Relaxed structures from a DFT study of the reaction H* + Cl* → HCl(g) (recombinative desorption) at neighbouring atoms of two dimers in one row (Si-H and Ge-Cl) on otherwise H-covered Si(001)-2×1

They can include metastable forms and reference structures, such as a clean host or a free molecule. Learned potentials proposed many of the starting structures, and made any amorphous part.

A slab (ClGeH47Si111), relaxed in r2SCAN+rVV10 with the first 64 atoms held:
160
Lattice="15.3748 0 0 0 15.3748 0 0 0 25" pbc="T T F"
H 1.922 0.789 6
H 5.766 0.789 6
H 9.609 0.789 6
H 13.453 0.789 6
H 1.922 3.055 6
H 5.766 3.055 6
H 9.609 3.055 6
H 13.453 3.055 6
H 1.922 4.633 6
H 5.766 4.633 6
H 9.609 4.633 6
H 13.453 4.633 6
H 1.922 6.899 6
H 5.766 6.899 6
H 9.609 6.899 6
H 13.453 6.899 6
H 1.922 8.476 6
H 5.766 8.476 6
H 9.609 8.476 6
H 13.453 8.476 6
H 1.922 10.742 6
H 5.766 10.742 6
H 9.609 10.742 6
H 13.453 10.742 6
H 1.922 12.32 6
H 5.766 12.32 6
H 9.609 12.32 6
H 13.453 12.32 6
H 1.922 14.586 6
H 5.766 14.586 6
H 9.609 14.586 6
H 13.453 14.586 6
Si 1.922 1.922 6.968
Si 5.766 1.922 6.968
Si 9.609 1.922 6.968
Si 13.453 1.922 6.968
Si 1.922 5.766 6.968
Si 5.766 5.766 6.968
Si 9.609 5.766 6.968
Si 13.453 5.766 6.968
Si 1.922 9.609 6.968
Si 5.766 9.609 6.968
Si 9.609 9.609 6.968
Si 13.453 9.609 6.968
Si 1.922 13.453 6.968
Si 5.766 13.453 6.968
Si 9.609 13.453 6.968
Si 13.453 13.453 6.968
Si 0 1.922 8.327
Si 3.844 1.922 8.327
Si 7.687 1.922 8.327
Si 11.531 1.922 8.327
Si 0 5.766 8.327
Si 3.844 5.766 8.327
Si 7.687 5.766 8.327
Si 11.531 5.766 8.327
Si 0 9.609 8.327
Si 3.844 9.609 8.327
Si 7.687 9.609 8.327
Si 11.531 9.609 8.327
Si 0 13.453 8.327
Si 3.844 13.453 8.327
Si 7.687 13.453 8.327
Si 11.531 13.453 8.327
Si 3.874 0.001 9.682
Si 7.655 -0.001 9.685
Si 11.565 0 9.683
Si 15.343 0 9.683
Si 3.876 3.844 9.684
Si 7.654 3.844 9.684
Si 11.565 3.844 9.684
Si 15.342 3.844 9.684
Si 3.874 7.686 9.682
Si 7.655 7.688 9.685
Si 11.565 7.687 9.683
Si 15.343 7.687 9.683
Si 3.876 11.531 9.684
Si 7.654 11.531 9.685
Si 11.563 11.531 9.686
Si 15.342 11.531 9.684
Si 1.922 0 10.959
Si 9.612 0.001 10.959
Si 1.922 3.844 10.958
Si 9.61 3.844 10.957
Si 1.922 7.687 10.959
Si 9.612 7.687 10.959
Si 1.921 11.531 10.959
Si 9.607 11.531 10.961
Si 5.762 0.004 11.122
Si 13.455 0.002 11.124
Si 5.765 3.844 11.126
Si 13.453 3.844 11.126
Si 5.762 7.683 11.122
Si 13.455 7.685 11.124
Si 5.766 11.531 11.126
Si 13.453 11.531 11.127
Si 1.922 1.922 12.274
Si 9.61 1.923 12.275
Si 1.922 5.765 12.274
Si 9.61 5.765 12.274
Si 1.922 9.609 12.275
Si 9.613 9.609 12.278
Si 1.922 13.453 12.275
Si 9.613 13.453 12.278
Si 5.764 1.923 12.528
Si 13.454 1.922 12.528
Si 5.764 5.765 12.528
Si 13.454 5.765 12.528
Si 5.753 9.604 12.521
Si 13.458 9.605 12.525
Si 5.753 13.458 12.521
Si 13.457 13.457 12.525
Si 0.11 1.922 13.768
Si 3.734 1.922 13.769
Si 7.797 1.927 13.767
Si 11.422 1.922 13.768
Si 0.11 5.765 13.768
Si 3.733 5.766 13.768
Si 7.797 5.761 13.767
Si 11.422 5.765 13.768
Si 0.111 9.609 13.768
Si 3.731 9.609 13.772
Si 7.782 9.561 13.75
Si 11.431 9.603 13.771
Si 0.111 13.453 13.769
Si 3.731 13.453 13.773
Si 7.782 13.501 13.75
Si 11.431 13.46 13.771
Si 0.718 0.001 14.989
Si 3.126 0.001 14.991
Si 8.405 0.016 14.998
Si 10.814 0.004 14.994
Si 0.717 3.844 14.987
Si 3.126 3.844 14.988
Si 8.406 3.844 14.988
Si 10.814 3.844 14.988
Si 0.718 7.687 14.988
Si 3.126 7.686 14.99
Si 8.405 7.671 14.998
Si 10.813 7.684 14.993
Si 0.72 11.531 14.988
Si 3.129 11.531 14.994
Ge 8.419 11.531 14.951
Si 10.872 11.531 14.996
H 0.18 0.001 16.381
H 3.662 0.002 16.384
H 7.861 0.005 16.386
H 11.351 0.005 16.386
H 0.181 3.844 16.38
H 3.662 3.844 16.381
H 7.869 3.844 16.381
H 11.351 3.844 16.381
H 0.18 7.686 16.381
H 3.662 7.686 16.383
H 7.86 7.681 16.386
H 11.351 7.683 16.386
H 0.18 11.53 16.38
H 3.663 11.531 16.387
H 11.363 11.531 16.403
Cl 7.599 11.53 16.986

A slab (GeH46Si111), relaxed in r2SCAN+rVV10 with the first 64 atoms held:
158
Lattice="15.3748 0 0 0 15.3748 0 0 0 25" pbc="T T F"
H 1.922 0.789 6
H 5.766 0.789 6
H 9.609 0.789 6
H 13.453 0.789 6
H 1.922 3.055 6
H 5.766 3.055 6
H 9.609 3.055 6
H 13.453 3.055 6
H 1.922 4.633 6
H 5.766 4.633 6
H 9.609 4.633 6
H 13.453 4.633 6
H 1.922 6.899 6
H 5.766 6.899 6
H 9.609 6.899 6
H 13.453 6.899 6
H 1.922 8.476 6
H 5.766 8.476 6
H 9.609 8.476 6
H 13.453 8.476 6
H 1.922 10.742 6
H 5.766 10.742 6
H 9.609 10.742 6
H 13.453 10.742 6
H 1.922 12.32 6
H 5.766 12.32 6
H 9.609 12.32 6
H 13.453 12.32 6
H 1.922 14.586 6
H 5.766 14.586 6
H 9.609 14.586 6
H 13.453 14.586 6
Si 1.922 1.922 6.968
Si 5.766 1.922 6.968
Si 9.609 1.922 6.968
Si 13.453 1.922 6.968
Si 1.922 5.766 6.968
Si 5.766 5.766 6.968
Si 9.609 5.766 6.968
Si 13.453 5.766 6.968
Si 1.922 9.609 6.968
Si 5.766 9.609 6.968
Si 9.609 9.609 6.968
Si 13.453 9.609 6.968
Si 1.922 13.453 6.968
Si 5.766 13.453 6.968
Si 9.609 13.453 6.968
Si 13.453 13.453 6.968
Si 0 1.922 8.327
Si 3.844 1.922 8.327
Si 7.687 1.922 8.327
Si 11.531 1.922 8.327
Si 0 5.766 8.327
Si 3.844 5.766 8.327
Si 7.687 5.766 8.327
Si 11.531 5.766 8.327
Si 0 9.609 8.327
Si 3.844 9.609 8.327
Si 7.687 9.609 8.327
Si 11.531 9.609 8.327
Si 0 13.453 8.327
Si 3.844 13.453 8.327
Si 7.687 13.453 8.327
Si 11.531 13.453 8.327
Si 3.872 0.001 9.678
Si 7.655 0 9.681
Si 11.573 0.001 9.677
Si 15.346 0.001 9.68
Si 3.879 3.843 9.685
Si 7.655 3.843 9.683
Si 11.569 3.842 9.68
Si 15.342 3.843 9.684
Si 3.87 7.685 9.681
Si 7.651 7.692 9.691
Si 11.547 7.696 9.701
Si 15.337 7.686 9.682
Si 3.88 11.528 9.685
Si 7.659 11.529 9.687
Si 11.567 11.528 9.684
Si 15.344 11.53 9.683
Si 9.616 0.019 10.944
Si 9.614 3.853 10.947
Si 1.923 0 10.957
Si 1.923 3.844 10.957
Si 1.917 7.683 10.956
Si 9.587 7.709 10.998
Si 1.924 11.528 10.958
Si 9.614 11.527 10.964
Si 5.759 0.007 11.112
Si 13.461 0.005 11.119
Si 5.768 3.845 11.128
Si 13.454 3.846 11.124
Si 5.753 7.671 11.122
Si 13.451 7.68 11.126
Si 5.771 11.516 11.129
Si 13.457 11.525 11.126
Si 9.638 13.462 12.247
Si 1.923 1.922 12.273
Si 9.613 1.932 12.267
Si 1.921 5.763 12.276
Si 9.602 5.765 12.275
Si 1.918 9.604 12.271
Si 1.925 13.452 12.27
Si 9.619 9.65 12.354
Si 5.766 1.918 12.524
Si 13.455 1.923 12.524
Si 5.779 5.76 12.537
Si 13.443 5.763 12.533
Si 5.748 9.586 12.528
Si 13.462 9.598 12.528
Si 5.744 13.455 12.499
Si 13.471 13.457 12.512
Si 7.781 13.492 13.701
Si 11.448 13.462 13.749
Si 0.111 1.922 13.766
Si 3.736 1.922 13.766
Si 7.8 1.916 13.76
Si 11.424 1.929 13.762
Si 0.105 5.762 13.766
Si 3.739 5.763 13.765
Si 7.81 5.783 13.776
Si 11.41 5.775 13.767
Si 7.727 9.409 13.835
Si 0.113 9.603 13.769
Si 3.724 9.597 13.769
Si 11.464 9.567 13.806
Si 0.116 13.452 13.766
Si 3.733 13.452 13.768
Ge 8.471 11.463 14.718
Si 0.72 0 14.985
Si 3.128 0.001 14.986
Si 10.826 -0.001 14.977
Si 0.719 3.843 14.986
Si 3.127 3.843 14.986
Si 8.394 3.841 14.976
Si 10.803 3.847 14.982
Si 0.716 7.68 14.99
Si 3.124 7.677 14.992
Si 10.756 7.667 15.012
Si 0.721 11.528 14.984
Si 3.13 11.526 14.984
Si 10.901 11.525 14.96
Si 8.421 15.368 14.974
Si 8.333 7.604 15.184
H 0.183 3.839 16.38
H 3.662 3.84 16.38
H 7.864 3.826 16.373
H 11.342 3.84 16.375
H 0.177 7.683 16.382
H 3.662 7.684 16.385
H 11.382 7.652 16.369
H 0.187 11.532 16.378
H 3.665 11.529 16.377
H 11.288 11.579 16.399
H 7.87 15.335 16.36
H 0.184 15.371 16.379
H 3.664 15.373 16.379
H 11.355 15.366 16.373
